Relaxed structures from a DFT study of Mg at the Σ7 (321)[-111] symmetric tilt grain boundary in bcc Mo

They can include metastable forms and reference structures, such as a clean host or a free molecule. Learned potentials proposed many of the starting structures, and made any amorphous part.

A periodic cell (MgMo149), relaxed in r2SCAN with the first 20 atoms held:
150
Lattice="7.2764 6.8065 0 -6.3669 6.8065 0 0 0 25.7458" pbc="T T T"
Mo -0.894 1.156 0.536
Mo -4.533 7.961 0.536
Mo -1.804 7.962 0.536
Mo 0.925 7.962 0.536
Mo 3.654 7.962 0.536
Mo -1.869 3.673 0.943
Mo 0.859 3.672 0.943
Mo 3.588 3.673 0.943
Mo -0.05 10.479 0.943
Mo 2.678 10.479 0.943
Mo 0.036 1.312 23.963
Mo -3.602 8.119 23.963
Mo -0.873 8.119 23.963
Mo 1.855 8.119 23.963
Mo 4.584 8.119 23.963
Mo -2.767 5.698 24.999
Mo -0.039 5.698 24.999
Mo 2.69 5.698 24.999
Mo 5.419 5.698 24.999
Mo 1.78 12.504 24.999
Mo -5.474 6.003 2.044
Mo -2.746 6.003 2.045
Mo -0.018 6.005 2.044
Mo 2.712 6.005 2.044
Mo 5.44 6.003 2.044
Mo -0.022 1.694 2.897
Mo -3.659 8.502 2.896
Mo -0.932 8.501 2.897
Mo 1.798 8.502 2.896
Mo 4.525 8.501 2.897
Mo -3.651 4.081 3.637
Mo -0.92 4.081 3.638
Mo 1.809 4.081 3.633
Mo -1.831 10.888 3.637
Mo 0.897 10.887 3.637
Mo -4.581 6.518 4.537
Mo -1.852 6.52 4.536
Mo 0.877 6.518 4.536
Mo 3.606 6.519 4.538
Mo 6.335 6.518 4.537
Mo -1.851 2.154 5.374
Mo 0.879 2.154 5.372
Mo -2.759 8.961 5.375
Mo -0.029 8.962 5.374
Mo 2.697 8.962 5.375
Mo -2.752 4.574 6.189
Mo -0.022 4.574 6.184
Mo 2.708 4.575 6.193
Mo -0.931 11.381 6.189
Mo 1.796 11.382 6.194
Mo -0.025 0.212 7.05
Mo -3.663 7.017 7.047
Mo -0.933 7.016 7.048
Mo 4.524 7.017 7.048
Mo 1.797 7.021 7.05
Mo -0.938 2.642 7.919
Mo 1.791 2.642 7.917
Mo 0.877 9.449 7.923
Mo 3.609 9.444 7.924
Mo -1.846 9.45 7.92
Mo -4.565 5.047 8.696
Mo 3.625 5.05 8.7
Mo -1.835 5.053 8.694
Mo 0.891 5.051 8.69
Mo -0.026 11.856 8.709
Mo -5.474 7.52 9.56
Mo -2.745 7.526 9.555
Mo -0.017 7.529 9.56
Mo 2.704 7.52 9.561
Mo 5.441 7.519 9.56
Mo -2.738 3.084 10.54
Mo -0.014 3.083 10.542
Mo 2.718 3.089 10.528
Mo 1.808 9.895 10.545
Mo -0.922 9.897 10.56
Mo 1.722 5.511 11.041
Mo -3.685 5.504 11.085
Mo -0.971 5.506 11.073
Mo 4.467 5.517 11.097
Mo 0.862 12.318 11.08
Mo -0.881 1.126 12.123
Mo -4.531 7.917 12.112
Mo -1.791 7.919 12.121
Mo 0.95 7.908 12.143
Mo 3.688 7.937 12.14
Mo -0.047 5.639 13.394
Mg 2.738 5.608 13.406
Mo 5.492 5.638 13.388
Mo -2.749 5.661 13.405
Mo 1.81 12.452 13.4
Mo -1.755 3.14 13.821
Mo 0.963 3.174 13.818
Mo -2.632 9.86 13.804
Mo 0.061 9.939 13.837
Mo 2.784 9.947 13.836
Mo -4.54 7.613 14.917
Mo -1.8 7.615 14.917
Mo 0.944 7.584 14.901
Mo 3.69 7.643 14.924
Mo 6.393 7.618 14.91
Mo 4.546 5.128 15.732
Mo -3.617 5.116 15.766
Mo -0.897 5.106 15.773
Mo 1.817 5.111 15.809
Mo 0.929 11.917 15.769
Mo -0.001 2.722 16.508
Mo 2.736 2.729 16.516
Mo -0.892 9.528 16.508
Mo 1.826 9.537 16.516
Mo 4.55 9.525 16.514
Mo -5.432 7.095 17.41
Mo -2.706 7.104 17.411
Mo 0.025 7.106 17.406
Mo 2.758 7.095 17.414
Mo 5.49 7.094 17.414
Mo -1.792 4.661 18.247
Mo 3.67 4.654 18.245
Mo 0.017 11.463 18.236
Mo 2.753 11.46 18.245
Mo 0.934 4.655 18.252
Mo -0.898 2.239 19.061
Mo 1.832 2.24 19.062
Mo -1.805 9.046 19.065
Mo 0.922 9.041 19.065
Mo 3.652 9.041 19.062
Mo -3.623 6.602 19.923
Mo -0.893 6.597 19.92
Mo 1.838 6.601 19.918
Mo 4.567 6.599 19.922
Mo 0.928 13.407 19.923
Mo -2.714 4.172 20.794
Mo 0.016 4.172 20.798
Mo 2.746 4.172 20.789
Mo -0.891 10.978 20.792
Mo 1.835 10.98 20.79
Mo 0.917 1.761 21.573
Mo -2.721 8.568 21.57
Mo 0.009 8.568 21.572
Mo 2.737 8.568 21.573
Mo 5.465 8.567 21.573
Mo -4.545 6.1 22.437
Mo -1.818 6.1 22.438
Mo 0.912 6.1 22.436
Mo 3.639 6.099 22.436
Mo 6.369 6.101 22.437
Mo -0.913 3.724 23.405
Mo 1.815 3.725 23.41
Mo -1.825 10.531 23.405
Mo 0.903 10.532 23.407
Mo 3.632 10.53 23.405

A slab (MgMo149), relaxed in r2SCAN with the first 20 atoms held:
150
Lattice="7.2764 6.8065 0 -6.3669 6.8065 0 0 0 37.22" pbc="T T F"
Mo 0.014 1.483 17.141
Mo -3.624 8.29 17.141
Mo -0.895 8.29 17.141
Mo 1.833 8.29 17.141
Mo 4.562 8.29 17.141
Mo -2.746 5.765 18.059
Mo -0.018 5.765 18.059
Mo 2.711 5.765 18.059
Mo 5.44 5.765 18.059
Mo 1.801 12.571 18.059
Mo -0.871 1.008 19.441
Mo -4.51 7.814 19.441
Mo -1.781 7.814 19.441
Mo 0.948 7.814 19.441
Mo 3.676 7.814 19.441
Mo -1.858 3.556 19.504
Mo 0.871 3.555 19.504
Mo 3.599 3.556 19.504
Mo -0.039 10.362 19.504
Mo 2.69 10.362 19.504
Mo -2.735 5.774 6.504
Mo -0.006 5.774 6.504
Mo 2.723 5.774 6.504
Mo 5.451 5.774 6.504
Mo 1.813 12.58 6.504
Mo -1.853 3.375 7.246
Mo 0.876 3.374 7.246
Mo 3.604 3.375 7.246
Mo -0.034 10.181 7.246
Mo 2.695 10.181 7.246
Mo -4.537 7.757 7.955
Mo -1.809 7.757 7.955
Mo 0.92 7.757 7.955
Mo 3.649 7.757 7.955
Mo 6.377 7.757 7.955
Mo -3.601 5.328 8.821
Mo -0.872 5.328 8.821
Mo 1.857 5.328 8.821
Mo 4.585 5.328 8.821
Mo 0.947 12.134 8.821
Mo -2.688 2.897 9.653
Mo 0.041 2.897 9.653
Mo 2.77 2.897 9.654
Mo -0.868 9.704 9.654
Mo 1.86 9.703 9.654
Mo -5.424 7.27 10.501
Mo -2.695 7.27 10.501
Mo 0.033 7.27 10.501
Mo 2.762 7.27 10.501
Mo 5.491 7.27 10.501
Mo -1.807 4.831 11.37
Mo 0.922 4.831 11.37
Mo 3.65 4.831 11.369
Mo 0.012 11.638 11.37
Mo 2.741 11.638 11.369
Mo -0.899 2.402 12.2
Mo 1.83 2.402 12.2
Mo -1.808 9.208 12.2
Mo 0.92 9.208 12.2
Mo 3.649 9.208 12.2
Mo -3.63 6.78 13.039
Mo -0.902 6.779 13.04
Mo 1.827 6.779 13.04
Mo 4.556 6.779 13.04
Mo 0.918 13.586 13.04
Mo -2.714 4.347 13.892
Mo 0.015 4.347 13.892
Mo 2.743 4.347 13.892
Mo -0.895 11.154 13.892
Mo 1.834 11.153 13.892
Mo 0.92 1.927 14.705
Mo -2.718 8.734 14.705
Mo 0.01 8.734 14.705
Mo 2.739 8.734 14.705
Mo 5.468 8.734 14.705
Mo -4.546 6.284 15.543
Mo -1.817 6.285 15.543
Mo 0.912 6.285 15.543
Mo 3.641 6.285 15.543
Mo 6.369 6.285 15.543
Mo -0.895 3.864 16.473
Mo 1.834 3.864 16.474
Mo -1.805 10.671 16.474
Mo 0.924 10.671 16.474
Mo 3.653 10.67 16.474
Mo -2.743 5.808 20.862
Mo -0.023 5.809 20.868
Mo 2.707 5.809 20.867
Mo 5.437 5.81 20.865
Mo 1.8 12.62 20.871
Mo 4.553 8.338 21.749
Mo 0.005 1.532 21.75
Mo -3.632 8.339 21.752
Mo -0.906 8.336 21.753
Mo 1.822 8.337 21.752
Mo -3.63 3.906 22.439
Mo -0.898 3.906 22.446
Mo 1.832 3.905 22.44
Mo -1.809 10.712 22.44
Mo 0.918 10.71 22.438
Mo -4.559 6.33 23.353
Mo -1.838 6.333 23.371
Mo 0.896 6.335 23.367
Mo 3.624 6.332 23.364
Mo 6.354 6.333 23.362
Mo -1.829 1.972 24.183
Mo 0.904 1.961 24.198
Mo -2.739 8.773 24.203
Mo -0.01 8.777 24.193
Mo 2.722 8.777 24.186
Mo -2.733 4.394 25.01
Mo -0.004 4.387 25.002
Mo 2.723 4.384 25.002
Mo -0.915 11.185 25.008
Mo 1.817 11.198 25.012
Mo -0.002 0.013 25.846
Mo 4.545 6.813 25.848
Mo -3.636 6.818 25.889
Mo -0.909 6.818 25.871
Mo 1.809 6.82 25.864
Mo -0.898 2.465 26.713
Mo 1.829 2.466 26.727
Mo -1.809 9.253 26.72
Mo 0.929 9.258 26.712
Mo 3.657 9.263 26.712
Mo -4.525 4.875 27.573
Mo -1.789 4.885 27.568
Mo 0.941 4.883 27.564
Mo 3.658 4.875 27.559
Mo 0.019 11.669 27.56
Mo -5.463 7.308 28.391
Mo -2.726 7.316 28.398
Mo 2.755 7.31 28.374
Mo 5.474 7.311 28.379
Mo -0.012 7.325 28.452
Mo -0.87 9.776 29.219
Mo -2.737 2.939 29.264
Mo 2.736 2.895 29.268
Mo -0.029 2.963 29.253
Mo 1.837 9.747 29.268
Mo -0.917 5.315 29.964
Mo -3.656 5.403 29.975
Mo 1.767 5.363 29.985
Mo 4.482 5.356 29.973
Mo 0.854 12.15 29.964
Mo 3.63 7.743 30.704
Mo 6.303 7.747 30.707
Mo -4.75 7.766 30.687
Mo 1.034 7.757 30.717
Mg -1.89 7.853 31.12

A slab (MgMo150), relaxed in r2SCAN with the first 20 atoms held:
151
Lattice="7.2764 6.8065 0 -6.3669 6.8065 0 0 0 37.22" pbc="T T F"
Mo 0.014 1.483 17.141
Mo -3.624 8.29 17.141
Mo -0.895 8.29 17.141
Mo 1.833 8.29 17.141
Mo 4.562 8.29 17.141
Mo -2.746 5.765 18.059
Mo -0.018 5.765 18.059
Mo 2.711 5.765 18.059
Mo 5.44 5.765 18.059
Mo 1.801 12.571 18.059
Mo -0.871 1.008 19.441
Mo -4.51 7.814 19.441
Mo -1.781 7.814 19.441
Mo 0.948 7.814 19.441
Mo 3.676 7.814 19.441
Mo -1.858 3.556 19.504
Mo 0.871 3.555 19.504
Mo 3.599 3.556 19.504
Mo -0.039 10.362 19.504
Mo 2.69 10.362 19.504
Mg -0.004 1.448 5.395
Mo -2.754 5.768 6.482
Mo -0.019 5.765 6.501
Mo 2.749 5.78 6.514
Mo 5.498 5.815 6.471
Mo 1.809 12.535 6.483
Mo -1.844 3.373 7.225
Mo -2.748 10.188 7.235
Mo -0.04 10.186 7.24
Mo 0.897 3.414 7.257
Mo 2.706 10.157 7.252
Mo -4.525 7.753 7.904
Mo -1.809 7.763 7.946
Mo 6.361 7.743 7.992
Mo 0.909 7.756 7.954
Mo 3.634 7.752 7.968
Mo -3.595 5.327 8.818
Mo -0.876 5.336 8.811
Mo 1.864 5.337 8.832
Mo 4.575 5.315 8.834
Mo 0.948 12.13 8.825
Mo -2.693 2.906 9.664
Mo 0.041 2.897 9.665
Mo 2.771 2.893 9.656
Mo -0.868 9.706 9.654
Mo 1.858 9.708 9.658
Mo -5.418 7.27 10.503
Mo -2.701 7.275 10.493
Mo 0.027 7.273 10.498
Mo 2.759 7.272 10.499
Mo 5.49 7.268 10.5
Mo -1.809 4.833 11.371
Mo 0.921 4.832 11.365
Mo 3.655 4.832 11.362
Mo 0.016 11.641 11.37
Mo 2.743 11.642 11.372
Mo -0.896 2.402 12.197
Mo 1.834 2.405 12.199
Mo -1.805 9.209 12.201
Mo 0.921 9.208 12.2
Mo 3.65 9.209 12.197
Mo -3.628 6.78 13.04
Mo -0.902 6.78 13.037
Mo 1.828 6.779 13.038
Mo 4.556 6.781 13.04
Mo 0.919 13.588 13.036
Mo -2.712 4.347 13.892
Mo 0.015 4.349 13.893
Mo 2.741 4.347 13.896
Mo -0.894 11.155 13.891
Mo 1.835 11.153 13.892
Mo 0.92 1.927 14.705
Mo -2.718 8.735 14.705
Mo 0.011 8.734 14.706
Mo 2.739 8.735 14.708
Mo 5.469 8.734 14.704
Mo -4.545 6.286 15.541
Mo -1.817 6.285 15.543
Mo 0.91 6.285 15.543
Mo 3.64 6.285 15.544
Mo 6.368 6.284 15.544
Mo -0.895 3.864 16.474
Mo 1.834 3.864 16.471
Mo -1.804 10.669 16.475
Mo 0.924 10.671 16.474
Mo 3.653 10.671 16.474
Mo -2.749 5.811 20.866
Mo -0.02 5.811 20.866
Mo 2.708 5.81 20.867
Mo 5.437 5.811 20.867
Mo 1.799 12.617 20.867
Mo 0.006 1.531 21.752
Mo -3.632 8.338 21.752
Mo -0.904 8.338 21.752
Mo 1.825 8.338 21.752
Mo 4.553 8.338 21.752
Mo -3.628 3.907 22.439
Mo -0.899 3.907 22.44
Mo 1.829 3.907 22.44
Mo -1.809 10.713 22.439
Mo 0.92 10.713 22.439
Mo -4.561 6.333 23.366
Mo -1.833 6.333 23.366
Mo 0.896 6.333 23.366
Mo 3.625 6.333 23.366
Mo 6.353 6.333 23.366
Mo -1.83 1.972 24.19
Mo 0.899 1.972 24.19
Mo -2.739 8.778 24.19
Mo -0.01 8.778 24.19
Mo 2.718 8.778 24.19
Mo -2.733 4.387 25.005
Mo -0.004 4.386 25.005
Mo 2.725 4.387 25.005
Mo -0.914 11.193 25.005
Mo 1.815 11.193 25.005
Mo -0.006 0.012 25.859
Mo -3.645 6.819 25.859
Mo -0.916 6.819 25.859
Mo 1.813 6.819 25.859
Mo 4.541 6.819 25.859
Mo -0.894 2.455 26.721
Mo 1.834 2.455 26.721
Mo -1.804 9.261 26.721
Mo 0.925 9.261 26.721
Mo 3.653 9.261 26.721
Mo -4.523 4.88 27.567
Mo -1.795 4.88 27.567
Mo 0.934 4.88 27.567
Mo 3.663 4.88 27.567
Mo 0.024 11.686 27.567
Mo -5.439 7.315 28.402
Mo -2.71 7.315 28.402
Mo 0.018 7.315 28.402
Mo 2.747 7.315 28.402
Mo 5.476 7.315 28.402
Mo -2.734 2.935 29.269
Mo -0.005 2.935 29.269
Mo 2.724 2.935 29.269
Mo -0.915 9.742 29.27
Mo 1.814 9.742 29.27
Mo -3.694 5.36 29.974
Mo -0.965 5.36 29.974
Mo 1.764 5.36 29.974
Mo 4.492 5.36 29.974
Mo 0.854 12.166 29.974
Mo -4.575 7.758 30.718
Mo -1.846 7.758 30.718
Mo 0.882 7.758 30.718
Mo 3.611 7.758 30.718
Mo 6.34 7.758 30.718

A slab (MgMo149), relaxed in r2SCAN with the first 20 atoms held:
150
Lattice="7.2764 6.8065 0 -6.3669 6.8065 0 0 0 37.22" pbc="T T F"
Mo 0.014 1.483 17.141
Mo -3.624 8.29 17.141
Mo -0.895 8.29 17.141
Mo 1.833 8.29 17.141
Mo 4.562 8.29 17.141
Mo -2.746 5.765 18.059
Mo -0.018 5.765 18.059
Mo 2.711 5.765 18.059
Mo 5.44 5.765 18.059
Mo 1.801 12.571 18.059
Mo -0.871 1.008 19.441
Mo -4.51 7.814 19.441
Mo -1.781 7.814 19.441
Mo 0.948 7.814 19.441
Mo 3.676 7.814 19.441
Mo -1.858 3.556 19.504
Mo 0.871 3.555 19.504
Mo 3.599 3.556 19.504
Mo -0.039 10.362 19.504
Mo 2.69 10.362 19.504
Mo -2.711 5.784 6.529
Mo 0.017 5.825 6.5
Mo 5.414 5.759 6.521
Mo 2.674 5.937 6.494
Mo 1.823 12.613 6.52
Mg -2.754 10.053 6.777
Mo -1.837 3.381 7.25
Mo 0.781 3.391 7.249
Mo 2.694 10.201 7.231
Mo 0.084 10.179 7.267
Mo -1.779 7.708 8.011
Mo -4.532 7.793 7.981
Mo 0.919 7.775 7.976
Mo 3.64 7.786 7.963
Mo 6.367 7.757 7.957
Mo -3.599 5.328 8.829
Mo -0.865 5.343 8.841
Mo 1.889 5.304 8.788
Mo 4.587 5.317 8.802
Mo 0.955 12.143 8.823
Mo -0.894 9.713 9.628
Mo -2.687 2.903 9.659
Mo 0.036 2.901 9.657
Mo 2.77 2.891 9.665
Mo 1.871 9.71 9.679
Mo -5.434 7.269 10.502
Mo -2.693 7.274 10.515
Mo 0.044 7.266 10.52
Mo 2.766 7.27 10.504
Mo 5.487 7.261 10.498
Mo -1.806 4.838 11.373
Mo 0.924 4.84 11.364
Mo 3.648 4.831 11.366
Mo 0.009 11.637 11.367
Mo 2.74 11.638 11.374
Mo -0.893 2.408 12.2
Mo 1.838 2.409 12.182
Mo -1.803 9.212 12.2
Mo 0.918 9.21 12.195
Mo 3.66 9.206 12.205
Mo -3.63 6.788 13.037
Mo -0.898 6.781 13.044
Mo 1.832 6.779 13.043
Mo 4.556 6.777 13.035
Mo 0.918 13.594 13.035
Mo -2.714 4.349 13.894
Mo 0.02 4.343 13.89
Mo 2.744 4.348 13.887
Mo -0.893 11.155 13.888
Mo 1.836 11.153 13.891
Mo 0.919 1.927 14.713
Mo -2.721 8.736 14.7
Mo 0.012 8.736 14.704
Mo 2.74 8.734 14.706
Mo 5.468 8.734 14.707
Mo -4.547 6.284 15.542
Mo -1.816 6.285 15.541
Mo 0.912 6.285 15.543
Mo 3.641 6.283 15.543
Mo 6.369 6.283 15.542
Mo -0.896 3.865 16.475
Mo 1.833 3.864 16.475
Mo -1.806 10.67 16.473
Mo 0.924 10.671 16.473
Mo 3.653 10.67 16.474
Mo -2.749 5.811 20.866
Mo -0.019 5.811 20.867
Mo 2.71 5.81 20.866
Mo 5.438 5.81 20.865
Mo 1.8 12.616 20.867
Mo 0.005 1.532 21.751
Mo -3.632 8.338 21.752
Mo -0.904 8.338 21.751
Mo 1.826 8.338 21.752
Mo 4.554 8.338 21.752
Mo -3.627 3.907 22.439
Mo -0.899 3.907 22.439
Mo 1.83 3.907 22.439
Mo -1.808 10.714 22.439
Mo 0.92 10.713 22.44
Mo -4.561 6.333 23.366
Mo -1.832 6.333 23.366
Mo 0.897 6.333 23.366
Mo 3.626 6.332 23.366
Mo 6.354 6.333 23.366
Mo -1.829 1.972 24.19
Mo 0.899 1.972 24.19
Mo -2.739 8.778 24.189
Mo -0.01 8.778 24.19
Mo 2.719 8.778 24.19
Mo -2.732 4.386 25.005
Mo -0.004 4.387 25.005
Mo 2.725 4.387 25.005
Mo -0.913 11.193 25.005
Mo 1.815 11.193 25.005
Mo -0.006 0.012 25.859
Mo -3.644 6.819 25.859
Mo -0.916 6.819 25.859
Mo 1.813 6.819 25.859
Mo 4.542 6.819 25.859
Mo -0.894 2.454 26.721
Mo 1.835 2.455 26.721
Mo -1.804 9.261 26.721
Mo 0.925 9.261 26.721
Mo 3.654 9.261 26.721
Mo -4.523 4.88 27.567
Mo -1.794 4.88 27.567
Mo 0.934 4.88 27.567
Mo 3.663 4.88 27.567
Mo 0.025 11.686 27.567
Mo -5.439 7.315 28.402
Mo -2.71 7.315 28.402
Mo 0.018 7.315 28.401
Mo 2.747 7.315 28.402
Mo 5.476 7.315 28.402
Mo -2.734 2.935 29.27
Mo -0.005 2.935 29.27
Mo 2.724 2.935 29.27
Mo -0.914 9.741 29.269
Mo 1.814 9.741 29.27
Mo -3.694 5.36 29.974
Mo -0.965 5.36 29.974
Mo 1.764 5.36 29.974
Mo 4.492 5.36 29.974
Mo 0.854 12.166 29.974
Mo -4.575 7.758 30.718
Mo -1.846 7.758 30.718
Mo 0.883 7.758 30.718
Mo 3.611 7.758 30.718
Mo 6.34 7.758 30.718
